Relaxed point defects in Na3SbO (Cmc21)

Each is one defect in a periodic cell, named by the atoms that it adds and removes. Nearby atoms may have rearranged, and its site needn't be the most stable one. Unless it was free, the lattice is the bulk crystal's, which may come from another functional.

One interstitial H atom (HNa36O12Sb12, charge +1), loosely relaxed in r2SCAN+rVV10:
61
Lattice="7.2016 0 -7.2739 7.2016 0 7.2739 3.6008 -12.0542 0" pbc="T T T"
Na 8.912 -8.2 -5.621
Na 8.969 -12.048 -5.381
Na 12.653 -12.013 -5.39
O 9.826 -6.133 -5.356
Na 9.155 -3.918 -5.28
Sb 10.776 -6.128 -3.674
Sb 7.226 -10.064 -3.555
Sb 7.221 -1.915 -3.603
Na 10.707 -1.873 -3.589
Na 10.743 -10.297 -3.526
O 10.802 -4.205 -3.494
Na 6.926 -6.096 -3.444
Na 9.146 -3.774 -1.917
Na 12.427 -3.756 -1.887
Na 5.21 -3.743 -1.927
Na 5.367 -0.073 -1.758
Na 12.579 -0.054 -1.73
Na 1.842 -0.008 -1.749
Na 9.028 -0.003 -1.737
Na 8.889 -8.225 -1.614
Na 12.732 -8.224 -1.587
O 8.588 -5.958 -1.644
Na 5.483 -8.221 -1.548
O 5.635 -5.92 -1.361
O 12.803 -5.937 -1.369
Na 3.405 -5.87 -0.325
Sb 7.236 -5.911 -0.223
Sb 14.352 -5.903 -0.169
Na 7.259 -10.159 -0.068
Sb 10.8 -10.16 0.049
Na 14.458 -10.134 0.025
Sb 3.612 -10.182 0.062
O 7.201 -7.84 0.107
O 14.419 -7.837 0.108
Na 10.872 -6.008 0.147
Sb 3.59 -1.975 0.099
Sb 10.784 -1.949 0.105
Na 7.249 -1.789 0.115
Na 14.437 -1.806 0.152
H 5.166 -6.065 1.64
Na 8.835 -8.281 1.692
Na 12.796 -8.269 1.709
Na 5.633 -8.417 1.752
Na 8.961 -12.047 1.886
Na 12.643 -11.995 1.89
Na 9.118 -3.854 2.019
Na 12.48 -3.853 2.041
O 9.354 -6.127 2.139
Na 5.283 -3.7 2.146
O 12.313 -6.128 2.251
O 5.417 -6.134 2.569
Sb 10.785 -6.148 3.476
Na 10.783 -1.919 3.589
Na 10.763 -10.257 3.743
Na 7.398 -6.077 3.741
Sb 7.215 -1.857 3.69
Sb 7.229 -10.127 3.759
O 10.781 -4.209 3.762
Na 9.116 -3.729 5.299
Na 8.869 -8.209 5.673
O 8.578 -5.901 5.755

One interstitial H atom (HNa36O12Sb12, charge -1), loosely relaxed in r2SCAN+rVV10:
61
Lattice="7.2016 0 -7.2739 7.2016 0 7.2739 3.6008 -12.0542 0" pbc="T T T"
Na 9.034 -8.316 -5.462
Na 8.961 -12.028 -5.419
Na 9.157 -3.838 -5.218
O 9.367 -6.105 -5.014
H 10.85 -8.447 -3.935
Sb 10.811 -6.054 -3.661
Na 10.858 -1.821 -3.684
Na 7.277 -6.118 -3.616
O 10.816 -4.033 -3.602
Sb 7.199 -1.881 -3.587
Na 10.784 -10.427 -3.493
Sb 7.145 -10.157 -3.542
Na 9.197 -3.828 -1.972
Na 12.444 -3.828 -1.971
Na 5.223 -3.837 -1.924
Na 8.959 -8.191 -1.757
Na 12.643 -8.213 -1.789
Na 1.853 -0.108 -1.816
Na 12.642 -0.104 -1.794
Na 9.077 -0.055 -1.728
Na 5.357 -0.044 -1.726
Na 5.504 -8.201 -1.565
O 8.499 -5.943 -1.511
O 12.994 -5.968 -1.384
O 5.559 -5.95 -1.27
Sb 3.634 -10.296 -0.058
Na 14.491 -10.116 -0.077
Sb 7.138 -5.946 -0.11
Sb 14.495 -5.941 -0.127
Sb 10.85 -10.175 0.025
Na 7.142 -10.129 -0.033
O 7.151 -7.886 0.145
O 14.541 -7.876 0.147
Na 10.883 -6.065 0.071
Sb 3.609 -1.963 0.072
Sb 10.839 -2.001 0.091
Na 7.254 -1.894 0.095
Na 14.458 -1.817 0.117
Na 3.618 -5.974 0.197
Na 8.819 -8.298 1.669
Na 12.872 -8.296 1.666
Na 9.051 -12.04 1.825
Na 5.419 -8.317 1.844
Na 5.464 -12.014 1.86
Na 12.657 -12.032 1.859
Na 5.276 -3.872 2.034
Na 9.165 -3.95 2.003
Na 12.556 -3.91 2.037
O 9.486 -6.194 2.086
O 12.428 -6.167 2.263
O 5.126 -6.116 2.345
Sb 10.878 -6.204 3.464
Sb 7.264 -1.98 3.614
Na 10.836 -1.958 3.578
Sb 7.316 -10.193 3.727
Na 10.837 -10.238 3.742
O 10.849 -4.255 3.717
Na 7.157 -6.052 3.754
Na 9.231 -3.833 5.311
Na 8.953 -8.204 5.677
O 8.736 -5.949 5.819

One interstitial H atom (HNa36O12Sb12, atomic moments summing to 0.4 μB), loosely relaxed in r2SCAN+rVV10:
61
Lattice="7.2016 0 -7.2739 7.2016 0 7.2739 3.6008 -12.0542 0" pbc="T T T"
Na 8.978 -8.319 -5.516
Na 8.978 -12.015 -5.397
Na 9.15 -3.88 -5.213
O 9.397 -6.127 -5.1
H 10.858 -8.582 -4.382
Na 7.318 -6.119 -3.689
Sb 10.816 -6.15 -3.727
Na 10.789 -1.911 -3.704
O 10.798 -4.154 -3.55
Sb 7.214 -1.85 -3.598
Sb 7.171 -10.147 -3.514
Na 10.786 -10.34 -3.276
Na 9.183 -3.833 -1.952
Na 5.227 -3.824 -1.915
Na 12.409 -3.828 -1.942
Na 12.596 -0.165 -1.814
Na 1.885 -0.145 -1.826
Na 5.35 -0.101 -1.71
Na 9.087 -0.087 -1.714
Na 5.518 -8.152 -1.604
Na 12.722 -8.188 -1.64
Na 8.907 -8.127 -1.646
O 8.413 -5.91 -1.597
O 12.933 -5.938 -1.319
O 5.497 -5.925 -1.193
Sb 3.63 -10.252 -0.097
Na 7.21 -10.122 -0.098
Na 14.483 -10.129 -0.101
Sb 7.132 -5.917 -0.124
Sb 14.475 -5.924 -0.109
Sb 10.833 -10.175 0.051
O 7.177 -7.866 0.122
O 14.507 -7.873 0.125
Na 10.983 -6.043 0.146
Sb 3.586 -1.961 0.107
Sb 10.844 -1.995 0.11
Na 14.464 -1.862 0.131
Na 3.594 -5.954 0.171
Na 7.252 -1.882 0.154
Na 8.823 -8.27 1.675
Na 12.88 -8.308 1.699
Na 9.005 -12.046 1.844
Na 5.544 -8.276 1.797
Na 5.463 -11.99 1.888
Na 12.672 -12.033 1.862
Na 9.157 -3.972 2.014
Na 12.559 -3.901 2.049
O 9.55 -6.194 2.062
Na 5.272 -3.89 2.059
O 12.475 -6.167 2.302
O 5.182 -6.118 2.361
Sb 10.9 -6.196 3.474
Na 10.837 -1.973 3.533
Sb 7.245 -1.948 3.645
Na 10.825 -10.267 3.65
O 10.862 -4.25 3.724
Sb 7.324 -10.156 3.764
Na 7.123 -6.015 3.822
Na 9.237 -3.825 5.304
Na 8.941 -8.156 5.643
O 8.666 -5.923 5.789
